Relaxed crystal structures

CaCo3O6 (Cm), relaxed in r2SCAN:
{"group": "Cm", "cell": {"a": 4.847, "b": 8.381, "c": 5.691, "beta": 106.5}, "sites": [["Ca", "2a", 0.17, 0, 0.51], ["Co", "2a", -0.0032, 0, -0.0049], ["Co", "4b", 0.0027, 0.3327, 0.0082], ["O", "2a", 0.3875, 0, 0.181], ["O", "4b", 0.3964, 0.336, 0.1829], ["O", "2a", 0.6008, 0, 0.8262], ["O", "4b", 0.6121, 0.332, 0.8252]]}

KCo3O6 (P-31m), relaxed in r2SCAN:
{"group": "P-31m", "cell": {"a": 4.845, "c": 6.369}, "sites": [["K", "1b", 0, 0, 0.5], ["Co", "1a", 0, 0, 0], ["Co", "2c", "1/3", "2/3", 0], ["O", "6k", 0.3347, 0, 0.1488]]}

KRh3O6 (P-31m), relaxed in r2SCAN:
{"group": "P-31m", "cell": {"a": 5.285, "c": 6.396}, "sites": [["K", "1b", 0, 0, 0.5], ["Rh", "1a", 0, 0, 0], ["Rh", "2c", "1/3", "2/3", 0], ["O", "6k", 0.3334, 0, 0.151]]}

SrRh3O6 (P-31m), relaxed in r2SCAN:
{"group": "P-31m", "cell": {"a": 5.272, "c": 5.86}, "sites": [["Sr", "1b", 0, 0, 0.5], ["Rh", "1a", 0, 0, 0], ["Rh", "2c", "1/3", "2/3", 0], ["O", "6k", 0.3337, 0, 0.1745]]}

SrCo3O6 (P-31m), relaxed in r2SCAN:
{"group": "P-31m", "cell": {"a": 4.85, "c": 5.847}, "sites": [["Sr", "1b", 0, 0, 0.5], ["Co", "1a", 0, 0, 0], ["Co", "2c", "1/3", "2/3", 0], ["O", "6k", 0.3344, 0, 0.1665]]}

NaNi3O6 (P-31m), relaxed in r2SCAN:
{"group": "P-31m", "cell": {"a": 4.834, "c": 5.717}, "sites": [["Na", "1b", 0, 0, 0.5], ["Ni", "1a", 0, 0, 0], ["Ni", "2c", "1/3", "2/3", 0], ["O", "6k", 0.3281, 0, 0.1701]]}

CsNi3O6 (R-3), relaxed in r2SCAN:
{"group": "R-3", "cell": {"a": 4.859, "c": 21.319}, "sites": [["Cs", "3b", 0, 0, 0.5], ["Ni", "3a", 0, 0, 0], ["Ni", "6c", 0, 0, 0.3329], ["O", "18f", 0.3285, -0.0001, 0.0453]]}
